Relaxed surfaces of CsTi2W8N40Si20 (Pm)

Miller indices refer to the conventional cell with roughly a = 7.7 Å, b = 13.0 Å, c = 10.1 Å, beta = 109.1°. A slab's termination, or an adsorbate's site, needn't be the most stable one. Unless it was free, the lattice is the bulk crystal's, which may come from another functional.

A (010) slab (2 Cs, 80 N, 40 Si, 4 Ti and 16 W atoms), relaxed in RPBE:
142
Lattice="10.1616 0 0 -5.0806 14.6718 0 0 0 29.8041" pbc="T T F"
Cs 0.017 0.001 8.552
N 3.381 0.001 11.387
N 8.479 0 11.378
N 0.84 1.455 11.377
N 5.927 1.463 11.387
N 3.383 2.93 11.375
N 8.469 2.925 11.379
N 0.844 4.396 11.371
N 5.928 4.399 11.377
N -1.692 5.868 11.382
N 3.389 5.869 11.377
N 0.85 7.336 11.376
N 5.933 7.336 11.379
N -1.692 8.803 11.381
N 3.389 8.805 11.378
N 0.846 10.275 11.374
N 5.927 10.275 11.374
N -1.698 11.742 11.376
N 3.389 11.747 11.378
N -4.24 13.216 11.378
N 0.846 13.21 11.385
Si 6.769 0 11.938
Si 4.234 1.467 11.931
Si 1.694 2.939 11.902
Si 6.769 2.934 11.904
Si -0.849 4.406 11.897
Si 4.232 4.405 11.891
Si 1.696 5.873 11.909
Si 6.776 5.872 11.916
Si -0.843 7.336 11.916
Si 4.239 7.336 11.912
Si 1.695 8.801 11.91
Si 6.777 8.799 11.915
Si -0.849 10.268 11.892
Si 4.232 10.266 11.896
Si -3.387 11.733 11.905
Si 1.688 11.739 11.9
Si -0.847 13.206 11.93
Si 1.704 0 11.969
Si 9.31 1.472 11.964
Si 4.229 13.2 11.964
N -0.856 4.401 13.65
N 4.226 4.402 13.645
N -0.857 10.27 13.646
N 4.227 10.272 13.648
N 1.712 0 13.689
N 6.806 0.001 13.673
N 4.227 1.483 13.67
N 9.312 1.478 13.686
N 1.681 2.921 13.651
N 6.767 2.927 13.655
N 1.685 5.846 13.652
N 6.769 5.848 13.661
N -0.823 7.336 13.659
N 4.263 7.336 13.654
N 1.686 8.825 13.653
N 6.768 8.825 13.659
N -3.4 11.75 13.654
N 1.687 11.747 13.652
N -0.855 13.19 13.67
N 4.232 13.193 13.686
Ti 0.017 0 14.928
Ti 5.098 0 14.909
W 2.554 1.475 14.913
W 7.632 1.474 14.914
W -0.018 2.946 14.909
W 5.062 2.945 14.905
W 2.523 4.39 14.892
W 7.603 4.392 14.902
W 0.011 5.862 14.891
W 5.094 5.861 14.891
Ti -2.523 7.336 14.895
Ti 2.557 7.336 14.876
W 0.011 8.81 14.89
W 5.095 8.811 14.891
W -2.559 10.281 14.9
W 2.523 10.282 14.895
W -0.018 11.728 14.902
W 5.063 11.726 14.912
W -2.527 13.197 14.914
W 2.552 13.198 14.913
N 1.722 0 16.15
N 6.798 0 16.145
N 4.228 1.489 16.145
N 1.691 5.857 16.118
N 6.766 5.854 16.134
N -0.815 7.336 16.131
N 4.253 7.336 16.116
N 1.691 8.814 16.118
N 6.767 8.819 16.134
N -0.854 10.262 16.149
N -0.852 13.184 16.143
N 9.307 1.489 16.151
N 1.686 2.936 16.156
N 6.764 2.934 16.158
N -0.854 4.411 16.152
N 4.221 4.414 16.15
N 4.222 10.257 16.153
N -3.395 11.738 16.159
N 1.684 11.737 16.155
N 4.225 13.182 16.152
Si 1.689 5.864 17.84
Si 4.244 7.336 17.835
Si 1.689 8.808 17.84
Si 1.699 0 17.892
Si 6.779 0 17.888
Si 4.237 1.463 17.889
Si 9.316 1.465 17.894
Si 1.692 2.93 17.908
Si 6.772 2.932 17.912
Si -0.853 4.403 17.904
Si 4.234 4.397 17.899
Si 6.774 5.87 17.874
Si -0.852 7.336 17.866
Si 6.775 8.803 17.873
Si -0.853 10.27 17.901
Si 4.234 10.275 17.902
Si -3.389 11.741 17.913
Si 1.691 11.742 17.907
Si -0.845 13.208 17.888
Si 4.236 13.209 17.895
N 3.393 0 18.425
N 8.471 0 18.428
N 0.849 1.469 18.426
N 5.929 1.467 18.424
N 3.386 2.939 18.43
N 8.467 2.939 18.43
N 0.848 4.411 18.426
N 5.923 4.406 18.428
N -1.694 5.874 18.419
N 3.381 5.881 18.426
N 0.858 7.336 18.426
N 5.922 7.337 18.417
N -1.694 8.799 18.418
N 3.381 8.791 18.427
N 0.848 10.261 18.425
N 5.924 10.266 18.429
N -1.693 11.735 18.427
N 3.385 11.732 18.433
N -4.233 13.205 18.427
N 0.848 13.204 18.422
Cs 2.557 7.337 21.252

A (010) slab with O added as an adsorbate (2 Cs, 80 N, 1 O, 40 Si, 4 Ti and 16 W atoms), relaxed in RPBE with the first 81 atoms held:
143
Lattice="10.1616 0 0 -5.0806 14.6718 0 0 0 29.8041" pbc="T T F"
Cs 0.017 0.001 7.302
N 3.381 0.001 10.137
N 8.479 0 10.128
N 0.84 1.455 10.127
N 5.927 1.463 10.137
N 3.383 2.93 10.125
N 8.469 2.925 10.129
N 0.844 4.396 10.121
N 5.928 4.399 10.127
N -1.692 5.868 10.132
N 3.389 5.869 10.127
N 0.85 7.336 10.126
N 5.933 7.336 10.129
N -1.692 8.803 10.131
N 3.389 8.805 10.128
N 0.846 10.275 10.124
N 5.927 10.275 10.124
N -1.698 11.742 10.126
N 3.389 11.747 10.128
N -4.24 13.216 10.128
N 0.846 13.21 10.135
Si -0.849 4.406 10.647
Si 4.232 4.405 10.641
Si -0.849 10.268 10.642
Si 4.232 10.266 10.646
Si 1.704 0 10.719
Si 6.769 0 10.688
Si 4.234 1.467 10.681
Si 9.31 1.472 10.714
Si 1.694 2.939 10.652
Si 6.769 2.934 10.654
Si 1.696 5.873 10.659
Si 6.776 5.872 10.666
Si -0.843 7.336 10.666
Si 4.239 7.336 10.662
Si 1.695 8.801 10.66
Si 6.777 8.799 10.665
Si -3.387 11.733 10.655
Si 1.688 11.739 10.65
Si -0.847 13.206 10.68
Si 4.229 13.2 10.714
N 1.712 0 12.439
N 6.806 0.001 12.423
N 4.227 1.483 12.42
N 9.312 1.478 12.436
N 1.681 2.921 12.401
N 6.767 2.927 12.405
N -0.856 4.401 12.4
N 4.226 4.402 12.395
N 1.685 5.846 12.402
N 6.769 5.848 12.411
N -0.823 7.336 12.409
N 4.263 7.336 12.404
N 1.686 8.825 12.403
N 6.768 8.825 12.409
N -0.857 10.27 12.396
N 4.227 10.272 12.398
N -3.4 11.75 12.404
N 1.687 11.747 12.402
N -0.855 13.19 12.42
N 4.232 13.193 12.436
W 2.523 4.39 13.642
W 0.011 5.862 13.641
W 5.094 5.861 13.641
Ti -2.523 7.336 13.645
Ti 2.557 7.336 13.626
W 0.011 8.81 13.64
W 5.095 8.811 13.641
W -2.559 10.281 13.65
W 2.523 10.282 13.645
Ti 0.017 0 13.678
Ti 5.098 0 13.659
W 2.554 1.475 13.663
W 7.632 1.474 13.664
W -0.018 2.946 13.659
W 5.062 2.945 13.655
W 7.603 4.392 13.652
W -0.018 11.728 13.652
W 5.063 11.726 13.662
W -2.527 13.197 13.664
W 2.552 13.198 13.663
N 1.722 0.001 14.902
N 4.228 1.488 14.894
N 9.308 1.492 14.902
N 1.687 2.936 14.905
N 6.765 2.933 14.907
N -0.854 4.412 14.901
N 4.224 4.409 14.897
N 1.688 5.856 14.875
N 6.766 5.851 14.882
N -0.816 7.337 14.876
N 4.26 7.33 14.861
N 1.686 8.819 14.858
N 6.774 8.813 14.871
N -0.852 10.262 14.901
N 4.226 10.256 14.948
N -3.394 11.742 14.905
N 1.685 11.738 14.897
N -0.854 13.187 14.894
N 4.222 13.182 14.901
N 1.716 14.67 14.897
Si 1.702 0.017 16.641
Si 6.774 0.016 16.635
Si 4.236 1.472 16.638
Si 9.318 1.497 16.644
Si 1.697 5.864 16.615
Si 6.775 5.868 16.625
Si -0.844 7.33 16.614
Si 4.241 7.307 16.593
Si 1.694 8.781 16.571
Si 6.787 8.788 16.609
Si -0.866 10.263 16.648
Si 1.594 11.758 16.611
Si -0.867 13.221 16.635
Si 4.277 13.306 16.61
Si 1.694 2.94 16.66
Si 6.772 2.94 16.662
Si -0.849 4.412 16.655
Si 4.233 4.397 16.651
Si -3.385 11.733 16.656
Si 4.251 10.239 16.783
N 3.342 11.812 17.092
N 3.388 0.011 17.18
N 8.47 0.034 17.183
N 0.848 1.478 17.176
N 5.928 1.473 17.174
N 3.387 2.937 17.175
N 8.465 2.954 17.181
N 0.846 4.41 17.171
N 5.924 4.406 17.172
N -1.694 5.877 17.163
N 3.386 5.862 17.159
N 0.852 7.338 17.166
N 5.927 7.333 17.153
N 3.364 8.737 17.154
N -1.686 8.791 17.165
N 5.978 10.25 17.163
N 0.849 10.258 17.18
N -1.69 11.738 17.178
N -4.226 13.212 17.177
N 0.825 13.22 17.178
O 3.72 11.102 18.359
Cs 2.197 9.294 20.117

A (010) slab (2 Cs, 80 N, 40 Si, 4 Ti and 16 W atoms), relaxed in RPBE with the first 81 atoms held:
142
Lattice="10.1616 0 0 -5.0806 14.6718 0 0 0 29.8041" pbc="T T F"
Cs 0.017 0.001 7.302
N 3.381 0.001 10.137
N 8.479 0 10.128
N 0.84 1.455 10.127
N 5.927 1.463 10.137
N 3.383 2.93 10.125
N 8.469 2.925 10.129
N 0.844 4.396 10.121
N 5.928 4.399 10.127
N -1.692 5.868 10.132
N 3.389 5.869 10.127
N 0.85 7.336 10.126
N 5.933 7.336 10.129
N -1.692 8.803 10.131
N 3.389 8.805 10.128
N 0.846 10.275 10.124
N 5.927 10.275 10.124
N -1.698 11.742 10.126
N 3.389 11.747 10.128
N -4.24 13.216 10.128
N 0.846 13.21 10.135
Si -0.849 4.406 10.647
Si 4.232 4.405 10.641
Si -0.849 10.268 10.642
Si 4.232 10.266 10.646
Si 1.704 0 10.719
Si 6.769 0 10.688
Si 4.234 1.467 10.681
Si 9.31 1.472 10.714
Si 1.694 2.939 10.652
Si 6.769 2.934 10.654
Si 1.696 5.873 10.659
Si 6.776 5.872 10.666
Si -0.843 7.336 10.666
Si 4.239 7.336 10.662
Si 1.695 8.801 10.66
Si 6.777 8.799 10.665
Si -3.387 11.733 10.655
Si 1.688 11.739 10.65
Si -0.847 13.206 10.68
Si 4.229 13.2 10.714
N 1.712 0 12.439
N 6.806 0.001 12.423
N 4.227 1.483 12.42
N 9.312 1.478 12.436
N 1.681 2.921 12.401
N 6.767 2.927 12.405
N -0.856 4.401 12.4
N 4.226 4.402 12.395
N 1.685 5.846 12.402
N 6.769 5.848 12.411
N -0.823 7.336 12.409
N 4.263 7.336 12.404
N 1.686 8.825 12.403
N 6.768 8.825 12.409
N -0.857 10.27 12.396
N 4.227 10.272 12.398
N -3.4 11.75 12.404
N 1.687 11.747 12.402
N -0.855 13.19 12.42
N 4.232 13.193 12.436
W 2.523 4.39 13.642
W 0.011 5.862 13.641
W 5.094 5.861 13.641
Ti -2.523 7.336 13.645
Ti 2.557 7.336 13.626
W 0.011 8.81 13.64
W 5.095 8.811 13.641
W -2.559 10.281 13.65
W 2.523 10.282 13.645
Ti 0.017 0 13.678
Ti 5.098 0 13.659
W 2.554 1.475 13.663
W 7.632 1.474 13.664
W -0.018 2.946 13.659
W 5.062 2.945 13.655
W 7.603 4.392 13.652
W -0.018 11.728 13.652
W 5.063 11.726 13.662
W -2.527 13.197 13.664
W 2.552 13.198 13.663
N 4.228 1.488 14.894
N 9.307 1.488 14.902
N 1.687 2.934 14.905
N 6.765 2.932 14.907
N -0.855 4.411 14.901
N 4.224 4.411 14.897
N 1.687 5.854 14.875
N 6.765 5.853 14.883
N -0.818 7.338 14.877
N 4.255 7.341 14.875
N 1.69 8.819 14.868
N 6.767 8.823 14.884
N -0.851 10.263 14.902
N 4.221 10.261 14.895
N -3.395 11.738 14.91
N 1.685 11.736 14.899
N -0.85 13.183 14.895
N 4.224 13.177 14.907
N -3.359 14.67 14.901
N 1.717 14.67 14.896
Si 1.699 0.004 16.642
Si 6.779 0.005 16.636
Si 4.236 1.467 16.638
Si 9.317 1.469 16.645
Si 1.694 5.867 16.617
Si 6.774 5.869 16.626
Si -0.847 7.333 16.616
Si 4.24 7.327 16.611
Si 1.689 8.79 16.588
Si 6.775 8.797 16.624
Si -0.857 10.267 16.649
Si 4.24 10.268 16.626
Si 1.687 11.746 16.632
Si -0.847 13.209 16.636
Si 4.239 13.214 16.644
Si 1.692 2.935 16.66
Si 6.773 2.935 16.662
Si -0.85 4.404 16.656
Si 4.232 4.402 16.652
Si -3.388 11.741 16.661
N 3.394 -0.001 17.177
N 8.471 -0.001 17.184
N 0.849 1.468 17.176
N 5.929 1.466 17.174
N 3.387 2.937 17.174
N 8.467 2.938 17.179
N 0.846 4.407 17.171
N 5.925 4.405 17.172
N -1.695 5.874 17.163
N 3.385 5.875 17.162
N 0.852 7.341 17.164
N 5.926 7.337 17.165
N -1.693 8.8 17.168
N 3.381 8.806 17.177
N 0.855 10.265 17.188
N 5.921 10.267 17.181
N -1.692 11.734 17.184
N 3.381 11.725 17.199
N -4.232 13.204 17.184
N 0.851 13.2 17.179
Cs 2.51 10.103 20.027
